Relaxed structures from a DFT study of a Si dangling bond (backed by three Si) near the interface of HfO2/SiO2 on Si(001) (model 2)

They can include metastable forms and reference structures, such as a clean host or a free molecule. Learned potentials proposed many of the starting structures, and made any amorphous part.

A periodic cell (H3Hf33O130Si122, charge -1), relaxed in r2SCAN:
288
Lattice="10.8885 0 0 0 10.8885 0 -0.2638 -0.329 39.0348" pbc="T T T"
O 7.935 7.993 0.187
O 2.731 8.064 0.248
O 2.647 2.576 0.349
Si 9.043 3.528 0.465
Si 7.436 1.721 0.625
Si 1.638 6.891 0.596
Si 9.006 9.182 0.56
Si 6.855 6.858 0.693
Si 3.831 9.189 0.741
Si 1.526 1.455 0.76
Si 3.739 3.704 0.796
Si 10.76 8.02 1.732
Si 5.481 2.526 1.825
Si 10.683 2.582 1.909
Si 8.064 5.179 1.858
Si 2.65 10.737 2.03
Si 8.08 10.785 2.02
Si 2.604 5.306 2.063
Si 5.363 8.027 2.074
Si 9.435 6.62 3.178
Si 4.089 1.217 3.286
Si 1.174 3.925 3.315
Si 6.693 3.934 3.288
Si 1.206 9.337 3.256
Si 9.521 1.156 3.363
Si 4.008 6.629 3.396
Si 6.697 9.443 3.377
Si 2.645 2.572 4.612
Si 8.085 2.556 4.624
Si 8.098 7.998 4.608
Si 5.348 5.242 4.713
Si 10.749 5.311 4.66
Si 2.589 8.007 4.653
Si 10.821 10.671 4.714
Si 5.337 10.759 4.742
Si 1.311 1.187 6.002
Si 6.735 1.23 6.041
Si 9.411 3.922 6.017
Si 1.248 6.644 6.024
Si 6.73 6.64 6.001
Si 9.432 9.33 6.046
Si 3.952 9.364 6.036
Si 3.966 3.909 6.055
Si 10.812 2.553 7.345
Si 5.366 2.57 7.405
Si 2.608 5.29 7.393
Si 8.065 5.283 7.386
Si 5.343 7.989 7.361
Si 10.795 7.984 7.407
Si 2.623 10.729 7.409
Si 8.07 10.723 7.386
Si 4.008 1.192 8.741
Si 9.445 1.206 8.728
Si 1.255 3.917 8.739
Si 6.702 9.344 8.731
Si 6.719 3.943 8.777
Si 3.98 6.648 8.759
Si 9.428 6.626 8.754
Si 1.256 9.359 8.766
Si 2.651 2.569 10.074
Si 8.126 2.593 10.117
Si 5.343 5.296 10.132
Si 10.769 5.258 10.108
Si 2.628 8.016 10.142
Si 8.067 7.99 10.105
Si 5.352 10.705 10.089
Si 10.749 10.699 10.103
Si 1.257 1.195 11.367
Si 6.752 1.18 11.388
Si 4.002 3.906 11.48
Si 1.218 6.628 11.454
Si 6.722 6.648 11.497
Si 9.389 9.343 11.506
Si 4.01 9.385 11.506
Si 9.46 3.948 11.563
Si 2.578 -0.106 12.767
Si 0.011 2.529 12.813
Si 5.432 2.505 12.763
Si 2.593 5.281 12.79
Si 8.027 10.749 12.84
Si 8.039 5.303 12.93
Si 5.413 8.046 12.871
Si 10.733 7.952 12.862
Si 9.483 1.191 14.122
Si 3.958 1.264 14.102
Si 3.997 6.636 14.096
Si 1.25 9.37 14.102
Si 6.713 3.822 14.246
Si 1.359 3.865 14.24
Si 6.657 9.494 14.329
Si 9.336 6.7 14.369
Si 4.947 4.909 15.328
Si 3.378 3.131 15.436
Si 10.527 4.94 15.395
Si 2.803 8.18 15.37
Si 10.641 10.548 15.448
Si 8.366 2.668 15.544
Si 4.866 10.554 15.553
Si 8.272 8.475 15.704
O 9.413 3.865 15.923
O 3.861 9.307 15.925
O 9.519 9.485 16.041
H 0.403 0.297 16.628
H 5.246 5.258 16.748
O 2.09 7.466 16.653
O 0.419 5.347 16.752
O 5.045 0.409 17.012
O 8.04 1.9 16.954
O 3.784 2.726 17.013
O 7.554 8.33 17.198
Si 1.18 6.489 17.537
Si 4.639 1.698 17.921
O 0.025 7.386 18.225
Si 7.597 1.471 18.452
O 7.559 10.721 18.532
O 6.074 2.079 18.623
O 2.121 5.654 18.571
Si 7.574 9.108 18.624
O 3.88 7.467 19.118
O 3.583 1.509 19.173
O 8.891 8.622 19.448
O 4.184 9.988 19.449
O 6.331 8.534 19.534
O 8.638 2.045 19.566
Si 10.346 7.921 19.623
Si 3.062 6.212 19.741
Si 4.761 8.562 19.916
Si 3.635 0.356 20.272
O 4.17 5.193 20.287
O 0.571 8.8 20.331
O 10.465 3.821 20.596
O 9.966 6.612 20.576
Si 9.641 2.414 20.82
O 6.779 5.815 20.798
O 2.224 -0.099 20.982
O 10.725 1.167 21.01
O 2.016 6.595 20.952
Si 5.412 5.136 21.32
O 4.572 0.719 21.526
O 4.268 8.388 21.473
O 5.563 3.585 21.707
Hf 8.263 6.733 21.712
O 6.983 10.494 21.734
Hf 0.248 5.269 21.843
Hf 1.948 8.538 21.762
Si 1.008 0.571 21.945
O 8.777 2.466 22.204
O 9.121 8.665 22.246
Si 5.699 0.251 22.54
O 6.837 7.99 22.67
Si 7.723 9.39 22.68
O 0.669 10.049 22.727
O 9.196 5.473 22.83
O 5.081 5.786 22.83
O 1.652 1.621 22.943
O 0.571 7.394 23.009
O 0.001 3.753 23.097
O 2.048 5.054 23.155
O 6.103 1.52 23.479
Hf 5.408 3.54 23.646
Hf 4.929 7.743 23.65
O 2.926 8.232 23.568
O 5.409 10.018 23.712
Hf 9.122 3.352 23.943
Hf 1.629 3.227 24.15
Hf 10.366 8.9 24.075
O 8.174 10.106 24.062
O 3.686 2.797 24.33
O 7.205 4.012 24.293
Hf 1.959 6.594 24.501
O 8.949 7.762 25.018
Hf 6.704 0.388 25.242
O -0.115 2.437 25.233
O 3.823 6.556 25.195
O 8.276 1.88 25.286
O 6.154 7.52 25.312
O 0.653 5.252 25.376
O 0.094 10.289 25.452
O 0.659 7.859 25.652
O 5.217 4.352 25.879
O 9.104 4.505 25.937
O 5.84 1.939 26.162
O 2.063 3.37 26.167
Hf 9.972 6.365 26.15
Hf 9.816 0.856 26.308
Hf 3.918 2.688 26.445
Hf 7.178 3.601 26.411
Hf 7.479 8.559 26.506
O 5.729 10.023 26.46
O 8.228 10.484 26.552
Hf 5.168 6.269 26.771
Hf 0.238 3.731 27.049
O 3.308 0.892 27.199
Hf 1.232 9.478 27.191
O 3.103 8.729 27.297
O 6.857 5.237 27.538
O 8.947 7.547 27.519
O 9.733 2.353 27.701
O 0.055 0.075 27.911
O -0.15 5.578 27.889
O 6.227 7.761 27.884
O 3.815 6.111 28.243
Hf 4.52 10.073 28.157
O 7.248 2.796 28.311
O 3.857 3.383 28.349
O 1.121 2.706 28.539
O 0.75 8.077 28.518
O 6.459 10.071 29.106
Hf 2.83 1.72 29.167
O 2.36 10.243 29.186
Hf 9.921 7.142 29.326
Hf 2.726 7.615 29.25
O 4.644 0.837 29.376
Hf 10.48 1.389 29.47
Hf 7.17 4.489 29.536
O 8.609 0.722 29.615
Hf 6.617 1.265 29.57
O 4.413 8.572 29.678
O 8.879 5.446 29.754
Hf 4.103 4.66 30.015
O 5.899 5.987 29.998
Hf 6.364 8.082 29.95
O 8.506 8.384 30.121
O 5.673 3.163 30.27
O 1.426 1.243 30.534
O 2.688 5.959 30.506
O 2.906 3.167 30.833
O 10.487 10.428 30.803
O -0.161 6.456 31.019
O 10.461 2.843 31.063
O 1.863 8.216 31.052
Hf 1.621 10.185 31.203
Hf 8.508 10.299 31.262
O 7.853 3.809 31.377
O 7.045 1.102 31.505
Hf 9.7 4.727 31.586
O 6.742 9.228 31.682
Hf 1.361 2.706 32.05
O 3.383 10.411 32.043
O 4.932 4.695 32.141
Hf 6.163 2.858 32.335
Hf 1.561 6.534 32.256
O 0.815 4.589 32.476
O 5.436 7.382 32.517
O 1.121 0.705 32.927
O 4.753 1.573 32.909
Si 4.767 5.993 33.132
Si 6.185 8.709 33.126
O 8.838 10.338 33.228
Si 4.199 0.118 33.294
O 9.007 5.406 33.279
O 3.21 6.279 33.335
O 0.6 7.628 33.583
O 5.263 9.866 33.769
O 7.415 8.399 34.136
O 6.592 3.349 34.179
Si 1.67 0.911 34.444
O 1.582 2.612 34.367
O 5.638 5.784 34.462
O 3.163 0.345 34.554
Si 8.54 9.523 34.605
Si 9.252 5.164 34.852
O 10.198 3.829 34.971
Si 0.057 7.663 35.095
Si 6.411 4.567 35.209
O 9.923 8.917 35.211
Si 0.801 3.575 35.527
O 10.057 6.379 35.509
O 0.784 0.386 35.662
O 1.637 4.913 35.743
O 7.886 5.015 35.685
O 7.859 10.35 35.828
O 1.354 7.554 36.093
O 5.481 4.276 36.487
Si 1.942 6.174 36.749
O 0.731 2.663 36.847
O 3.558 6.186 36.919
O 9.508 1.049 37.005
Si 0.215 1.127 37.011
Si 8.332 -0.032 37.3
Si 4.684 5.187 37.562
O 7.125 0.674 38.123
O 1.149 5.889 38.142
O 8.993 9.638 38.167
O 0.814 0.471 38.344
O 5.757 6.051 38.397
O 3.911 4.107 38.453
H 4.195 9.45 38.565

A periodic cell (H3Hf33O130Si122, net moment 1 μB), relaxed in r2SCAN:
288
Lattice="10.8885 0 0 0 10.8885 0 -0.2638 -0.329 39.0348" pbc="T T T"
O 7.959 7.984 0.169
O 2.752 8.054 0.241
O 2.671 2.567 0.332
Si 9.032 9.17 0.541
Si 7.344 1.601 0.639
Si 1.658 6.881 0.578
Si 1.581 1.415 0.722
Si 6.846 6.881 0.653
Si 3.853 9.178 0.723
Si 8.951 3.385 0.786
Si 3.748 3.705 0.783
Si 10.785 8.015 1.717
Si 5.463 2.514 1.841
Si 8.039 5.241 1.883
Si 10.785 2.519 1.959
Si 2.678 10.716 2.022
Si 8.096 10.737 2.034
Si 2.622 5.302 2.055
Si 5.375 8.021 2.067
Si 9.472 6.631 3.187
Si 1.226 9.327 3.248
Si 4.095 1.194 3.3
Si 1.214 3.935 3.338
Si 6.707 3.906 3.297
Si 9.521 1.131 3.378
Si 4.028 6.618 3.389
Si 6.703 9.418 3.392
Si 8.103 2.544 4.644
Si 2.667 2.562 4.627
Si 2.61 7.998 4.649
Si 8.117 7.988 4.62
Si 5.37 5.239 4.713
Si 10.765 5.304 4.671
Si 10.847 10.659 4.717
Si 5.352 10.744 4.752
Si 1.328 1.18 6.01
Si 9.43 3.916 6.029
Si 1.27 6.639 6.027
Si 6.751 6.63 6.01
Si 3.965 9.351 6.043
Si 6.747 1.215 6.052
Si 3.993 3.901 6.059
Si 9.452 9.324 6.051
Si 10.83 2.544 7.354
Si 5.384 2.561 7.414
Si 2.63 5.283 7.394
Si 8.082 5.275 7.396
Si 5.358 7.979 7.367
Si 10.814 7.977 7.412
Si 2.639 10.718 7.415
Si 8.088 10.713 7.393
Si 4.022 1.183 8.747
Si 9.461 1.197 8.734
Si 1.276 3.909 8.742
Si 6.719 9.334 8.736
Si 6.734 3.935 8.785
Si 3.997 6.639 8.765
Si 9.444 6.621 8.76
Si 1.272 9.351 8.774
Si 2.666 2.559 10.079
Si 8.142 2.584 10.121
Si 5.358 5.287 10.139
Si 10.788 5.252 10.11
Si 2.644 8.007 10.148
Si 8.081 7.981 10.112
Si 5.368 10.696 10.092
Si 10.763 10.689 10.108
Si 1.271 1.185 11.369
Si 6.767 1.171 11.391
Si 4.017 3.897 11.484
Si 1.234 6.621 11.46
Si 6.735 6.639 11.504
Si 9.403 9.335 11.512
Si 4.026 9.375 11.51
Si 9.477 3.94 11.563
Si 0.025 2.519 12.814
Si 5.446 2.495 12.765
Si 2.607 5.271 12.794
Si 8.04 10.741 12.844
Si 2.592 10.773 12.768
Si 8.054 5.294 12.933
Si 10.746 7.942 12.867
Si 5.426 8.037 12.878
Si 9.496 1.183 14.123
Si 3.972 1.254 14.102
Si 4.008 6.626 14.103
Si 1.265 9.361 14.103
Si 6.728 3.812 14.247
Si 1.372 3.853 14.239
Si 6.67 9.486 14.332
Si 9.349 6.691 14.372
Si 4.961 4.898 15.33
Si 3.389 3.12 15.44
Si 10.542 4.929 15.396
Si 2.811 8.17 15.377
Si 10.655 10.54 15.449
Si 8.378 2.657 15.55
Si 4.878 10.545 15.557
Si 8.284 8.466 15.709
O 9.425 3.856 15.918
O 3.875 9.296 15.918
O 9.535 9.473 16.031
H 0.419 0.29 16.626
H 5.264 5.246 16.748
O 0.449 5.333 16.739
O 2.088 7.466 16.655
O 5.052 0.403 17.008
O 8.048 1.887 16.951
O 3.792 2.715 17.01
O 7.563 8.322 17.193
Si 1.19 6.478 17.544
Si 4.646 1.689 17.927
O 0.02 7.356 18.225
Si 7.605 1.459 18.454
O 7.56 10.711 18.522
O 6.084 2.072 18.617
O 2.138 5.643 18.566
Si 7.581 9.098 18.627
O 3.884 7.461 19.114
O 3.59 1.5 19.172
O 8.904 8.619 19.437
O 4.197 9.983 19.443
O 6.337 8.52 19.527
O 8.649 2.033 19.561
Si 10.349 7.904 19.626
Si 3.074 6.202 19.741
Si 4.767 8.554 19.913
Si 3.641 0.344 20.272
O 4.187 5.184 20.278
O 0.583 8.781 20.321
O 10.469 3.814 20.589
O 9.964 6.6 20.582
Si 9.649 2.406 20.82
O 6.794 5.801 20.8
O 2.025 6.578 20.95
O 2.228 -0.113 20.974
O 10.732 1.158 21.01
Si 5.423 5.125 21.318
O 4.575 0.709 21.525
O 4.271 8.381 21.468
O 5.569 3.573 21.703
Hf 8.27 6.713 21.73
O 6.985 10.48 21.729
Hf 0.257 5.253 21.844
Hf 1.955 8.525 21.76
Si 1.014 0.557 21.942
O 8.778 2.459 22.198
O 9.124 8.652 22.241
Si 5.704 0.238 22.539
O 6.842 7.978 22.671
Si 7.727 9.378 22.676
O 0.674 10.033 22.718
O 9.211 5.453 22.844
O 5.088 5.777 22.826
O 1.666 1.6 22.943
O 0.576 7.38 23.006
O 0.012 3.726 23.084
O 2.052 5.04 23.154
O 6.11 1.507 23.475
Hf 5.417 3.524 23.642
Hf 4.934 7.731 23.649
O 2.931 8.216 23.565
O 5.414 10.006 23.712
Hf 9.13 3.342 23.939
Hf 1.638 3.209 24.145
Hf 10.371 8.888 24.068
O 8.18 10.094 24.057
O 3.694 2.784 24.328
O 7.211 4.002 24.292
Hf 1.964 6.58 24.499
O 8.953 7.749 25.012
Hf 6.71 0.377 25.238
O -0.109 2.426 25.229
O 3.827 6.543 25.196
O 8.282 1.868 25.281
O 6.159 7.506 25.311
O 0.652 5.239 25.37
O 0.1 10.277 25.445
O 0.663 7.847 25.651
O 5.223 4.341 25.879
O 9.108 4.491 25.938
Hf 9.973 6.351 26.144
O 5.847 1.928 26.161
O 2.069 3.361 26.163
Hf 9.821 0.844 26.299
Hf 3.925 2.68 26.439
Hf 7.185 3.588 26.41
Hf 7.486 8.547 26.499
O 5.735 10.011 26.46
O 8.234 10.471 26.547
Hf 5.172 6.257 26.768
Hf 0.241 3.72 27.041
O 3.316 0.884 27.201
Hf 1.232 9.459 27.181
O 3.107 8.719 27.296
O 6.86 5.224 27.541
O 8.952 7.537 27.516
O 9.735 2.338 27.695
O 0.058 0.059 27.905
O -0.147 5.567 27.886
O 6.233 7.75 27.88
O 3.822 6.103 28.248
Hf 4.524 10.065 28.15
O 7.251 2.785 28.314
O 3.862 3.377 28.346
O 1.124 2.695 28.531
O 0.757 8.062 28.518
O 6.468 10.064 29.108
Hf 2.836 1.716 29.159
Hf 2.733 7.61 29.25
O 2.363 10.222 29.188
Hf 9.929 7.124 29.317
O 4.644 0.824 29.38
Hf 10.485 1.379 29.457
Hf 7.172 4.48 29.534
O 8.611 0.718 29.624
Hf 6.615 1.255 29.569
O 4.421 8.566 29.678
O 8.883 5.43 29.754
Hf 6.372 8.073 29.937
Hf 4.108 4.657 30.009
O 5.905 5.981 30.003
O 8.514 8.374 30.115
O 5.671 3.156 30.273
O 1.428 1.236 30.524
O 2.694 5.952 30.511
O 2.907 3.164 30.828
O 10.491 10.411 30.796
O 10.466 2.842 31.048
O -0.161 6.443 31.021
O 1.867 8.204 31.057
Hf 1.624 10.173 31.185
Hf 8.514 10.277 31.241
O 7.851 3.801 31.384
O 7.029 1.09 31.507
Hf 9.698 4.715 31.583
O 6.748 9.204 31.688
Hf 1.363 2.7 32.033
O 3.374 10.41 32.05
O 4.934 4.688 32.149
Hf 1.563 6.519 32.249
Hf 6.157 2.842 32.329
O 0.81 4.575 32.486
O 5.419 7.378 32.554
O 1.106 0.708 32.918
O 4.733 1.579 32.936
Si 4.758 5.98 33.144
Si 6.177 8.708 33.133
O 8.855 10.326 33.215
Si 4.186 0.116 33.302
O 9.008 5.396 33.287
O 3.199 6.253 33.354
O 0.595 7.61 33.585
O 5.261 9.873 33.775
O 6.611 3.328 34.179
O 7.403 8.413 34.16
Si 1.651 0.902 34.431
O 1.584 2.602 34.378
O 5.63 5.762 34.477
O 3.136 0.321 34.566
Si 8.551 9.523 34.589
Si 9.253 5.154 34.853
O 10.195 3.816 34.994
Si 0.052 7.648 35.09
Si 6.421 4.546 35.198
O 9.918 8.901 35.22
Si 0.806 3.566 35.519
O 10.06 6.363 35.525
O 0.73 0.397 35.645
O 1.644 4.902 35.739
O 7.891 4.998 35.7
O 7.906 10.391 35.816
O 1.349 7.549 36.098
O 5.499 4.249 36.491
Si 1.945 6.167 36.729
O 0.734 2.671 36.864
O 3.562 6.178 36.912
Si 0.216 1.137 37.004
O 9.503 1.105 37.104
Si 8.346 -0.022 37.293
Si 4.694 5.181 37.532
O 7.108 0.654 38.119
O 1.164 5.872 38.137
O 9.004 9.649 38.167
O 0.842 0.452 38.32
O 5.767 6.059 38.367
O 3.94 4.115 38.461
H 4.22 9.442 38.55

A periodic cell (H3Hf33O130Si122, charge +1), relaxed in r2SCAN:
288
Lattice="10.8885 0 0 0 10.8885 0 -0.2638 -0.329 39.0348" pbc="T T T"
O 7.946 8.016 0.148
O 2.741 8.078 0.236
O 2.629 2.598 0.344
Si 9.024 9.197 0.522
Si 7.256 1.558 0.643
Si 1.646 6.904 0.556
Si 6.801 6.942 0.609
Si 1.563 1.424 0.702
Si 3.831 9.213 0.701
Si 3.717 3.736 0.768
Si 8.829 3.342 1.054
Si 10.778 8.038 1.703
Si 5.411 2.512 1.829
Si 8.028 5.346 1.861
Si 10.781 2.526 2.007
Si 2.608 5.33 2.045
Si 2.659 10.735 2.018
Si 8.083 10.738 2.042
Si 5.355 8.059 2.052
Si 6.758 3.856 3.246
Si 9.493 6.657 3.194
Si 1.239 9.318 3.24
Si 4.083 1.189 3.306
Si 1.231 3.956 3.349
Si 9.516 1.098 3.408
Si 4.047 6.615 3.367
Si 6.702 9.414 3.396
Si 2.675 2.568 4.63
Si 2.632 7.989 4.643
Si 8.124 7.998 4.628
Si 8.122 2.523 4.667
Si 5.414 5.246 4.683
Si 10.77 5.312 4.677
Si -0.016 10.643 4.725
Si 5.354 10.743 4.753
Si 1.335 1.187 6.013
Si 4.026 3.905 6.037
Si 9.436 3.924 6.034
Si 1.281 6.648 6.024
Si 6.767 6.631 6.008
Si 3.968 9.352 6.042
Si 6.743 1.213 6.062
Si 9.46 9.327 6.058
Si 10.836 2.547 7.356
Si 5.389 2.566 7.42
Si 2.653 5.292 7.38
Si 8.09 5.279 7.404
Si 5.36 7.98 7.366
Si 10.822 7.981 7.417
Si 2.644 10.722 7.415
Si 8.096 10.717 7.398
Si 4.029 1.183 8.748
Si 9.47 1.2 8.738
Si 1.297 3.912 8.73
Si 6.73 9.331 8.733
Si 6.742 3.938 8.787
Si 4.007 6.64 8.766
Si 9.455 6.623 8.765
Si 1.281 9.354 8.775
Si 2.675 2.561 10.079
Si 8.15 2.587 10.123
Si 5.367 5.29 10.142
Si 10.806 5.253 10.105
Si 2.652 8.01 10.149
Si 8.09 7.982 10.116
Si 5.377 10.696 10.09
Si 10.771 10.691 10.111
Si 1.277 1.191 11.367
Si 6.775 1.173 11.389
Si 4.023 3.901 11.483
Si 1.241 6.625 11.46
Si 6.741 6.644 11.508
Si 9.409 9.339 11.514
Si 4.034 9.377 11.508
Si 9.488 3.945 11.56
Si 0.032 2.523 12.816
Si 5.452 2.498 12.765
Si 2.615 5.276 12.794
Si 8.046 10.745 12.847
Si 2.6 10.778 12.766
Si 8.064 5.298 12.932
Si 10.751 7.946 12.868
Si 5.43 8.042 12.883
Si 9.502 1.189 14.123
Si 3.977 1.259 14.099
Si 4.011 6.631 14.106
Si 1.272 9.367 14.098
Si 6.735 3.816 14.243
Si 1.381 3.858 14.236
Si 6.674 9.492 14.334
Si 9.353 6.697 14.373
Si 4.971 4.904 15.329
Si 3.397 3.127 15.44
Si 10.549 4.934 15.395
Si 2.809 8.174 15.384
Si 10.664 10.545 15.449
Si 8.381 2.661 15.554
Si 4.88 10.552 15.562
Si 8.287 8.474 15.715
O 9.43 3.861 15.906
O 3.879 9.299 15.908
O 9.543 9.477 16.019
H 0.432 0.295 16.622
O 0.463 5.337 16.728
H 5.28 5.255 16.744
O 2.07 7.483 16.651
O 8.044 1.892 16.945
O 5.044 0.415 17.003
O 3.792 2.722 17.003
O 7.559 8.335 17.188
Si 1.185 6.485 17.551
Si 4.642 1.698 17.933
O 0.003 7.347 18.225
Si 7.602 1.468 18.457
O 7.548 10.721 18.509
O 6.081 2.087 18.607
O 2.144 5.652 18.557
Si 7.574 9.109 18.629
O 3.873 7.479 19.106
O 3.581 1.511 19.168
O 8.905 8.64 19.422
O 4.2 10.001 19.438
O 6.329 8.528 19.518
O 8.646 2.043 19.553
Si 10.339 7.91 19.628
Si 3.072 6.216 19.741
Si 4.758 8.568 19.911
Si 3.631 0.355 20.273
O 4.191 5.202 20.269
O 0.581 8.785 20.308
O 10.458 3.83 20.58
O 9.946 6.612 20.586
Si 9.643 2.421 20.82
O 6.794 5.814 20.801
O 2.017 6.585 20.943
O 2.217 -0.104 20.965
O 10.726 1.174 21.008
Si 5.422 5.137 21.316
O 4.563 0.725 21.524
O 4.26 8.393 21.463
O 5.563 3.585 21.697
Hf 8.262 6.718 21.749
O 6.969 10.49 21.722
Hf 0.25 5.26 21.847
Hf 1.944 8.533 21.759
Si 1.006 0.567 21.939
O 8.763 2.473 22.192
O 9.111 8.664 22.233
Si 5.691 0.25 22.538
O 6.83 7.989 22.672
Si 7.714 9.391 22.672
O 0.662 10.041 22.709
O 5.08 5.788 22.822
O 1.664 1.602 22.942
O 9.21 5.457 22.857
O 0.565 7.389 23
O 0.006 3.721 23.071
O 2.039 5.049 23.151
O 6.099 1.518 23.474
Hf 5.408 3.537 23.637
Hf 4.923 7.742 23.649
O 2.92 8.224 23.561
O 5.403 10.016 23.709
Hf 9.122 3.353 23.935
Hf 1.629 3.214 24.139
Hf 10.359 8.9 24.064
O 8.17 10.107 24.051
O 3.686 2.795 24.325
O 7.201 4.012 24.289
Hf 1.951 6.59 24.497
O 8.939 7.76 25.004
Hf 6.699 0.39 25.236
O -0.121 2.437 25.223
O 3.813 6.552 25.194
O 8.27 1.879 25.278
O 6.145 7.514 25.309
O 0.635 5.249 25.364
O 0.089 10.287 25.438
O 0.648 7.857 25.647
O 5.213 4.353 25.876
O 9.095 4.499 25.937
Hf 9.958 6.361 26.137
O 5.837 1.938 26.164
O 2.057 3.373 26.158
Hf 9.809 0.854 26.291
Hf 3.914 2.696 26.433
Hf 7.173 3.599 26.409
Hf 7.475 8.559 26.492
O 5.724 10.023 26.458
O 8.222 10.481 26.542
Hf 5.158 6.268 26.765
Hf 0.226 3.732 27.033
O 3.306 0.899 27.202
Hf 1.216 9.466 27.176
O 3.093 8.732 27.292
O 6.844 5.236 27.542
O 8.939 7.547 27.511
O 9.72 2.348 27.688
O 0.043 0.068 27.901
O -0.163 5.579 27.881
O 6.221 7.763 27.875
Hf 4.51 10.079 28.144
O 7.236 2.799 28.317
O 3.849 3.394 28.342
O 3.809 6.119 28.252
O 1.107 2.708 28.524
O 0.743 8.07 28.515
O 6.458 10.08 29.108
Hf 2.824 1.737 29.151
Hf 2.72 7.629 29.249
O 2.344 10.222 29.186
Hf 9.918 7.131 29.307
O 4.625 0.834 29.383
Hf 10.47 1.393 29.445
Hf 7.156 4.494 29.533
O 8.593 0.736 29.63
Hf 6.596 1.269 29.567
O 4.41 8.583 29.677
O 8.869 5.438 29.752
Hf 6.361 8.088 29.925
Hf 4.094 4.678 30.003
O 5.891 5.999 30.007
O 8.503 8.388 30.107
O 5.651 3.173 30.274
O 1.413 1.25 30.515
O 2.68 5.969 30.516
O 2.889 3.184 30.82
O 10.475 10.422 30.792
O 10.452 2.863 31.035
O -0.18 6.453 31.022
O 1.85 8.216 31.061
Hf 1.607 10.185 31.171
Hf 8.499 10.283 31.225
O 7.83 3.817 31.39
O 6.996 1.102 31.508
Hf 9.677 4.727 31.58
O 6.736 9.202 31.692
Hf 1.346 2.717 32.018
O 3.348 10.43 32.055
O 4.915 4.706 32.155
Hf 1.544 6.529 32.243
Hf 6.134 2.852 32.323
O 0.786 4.586 32.495
O 5.383 7.398 32.587
O 1.077 0.731 32.913
O 4.698 1.606 32.952
Si 6.152 8.729 33.137
Si 4.728 5.991 33.154
O 8.845 10.339 33.206
Si 4.158 0.137 33.305
O 8.989 5.41 33.294
O 3.168 6.254 33.371
O 0.569 7.621 33.585
O 5.242 9.903 33.777
O 6.605 3.331 34.179
O 7.373 8.445 34.179
Si 1.622 0.917 34.42
O 1.567 2.616 34.385
O 5.597 5.763 34.493
O 3.1 0.328 34.573
Si 8.536 9.545 34.575
Si 9.232 5.169 34.856
O 10.17 3.827 35.013
Si 0.024 7.662 35.083
Si 6.408 4.55 35.189
O 9.89 8.914 35.23
Si 0.789 3.583 35.509
O 10.042 6.374 35.537
O 0.682 0.427 35.637
O 1.629 4.918 35.732
O 7.871 5.01 35.709
O 7.915 10.442 35.808
O 1.323 7.572 36.102
O 5.491 4.245 36.495
Si 1.923 6.187 36.706
O 0.728 2.701 36.873
O 3.541 6.195 36.903
Si 0.197 1.173 36.993
O 9.484 1.168 37.157
Si 8.342 0.017 37.281
Si 4.673 5.192 37.501
O 7.094 0.679 38.12
O 1.155 5.885 38.13
O 8.996 9.688 38.165
O 0.821 0.47 38.312
O 5.739 6.085 38.343
O 3.926 4.137 38.456
H 4.204 9.474 38.531
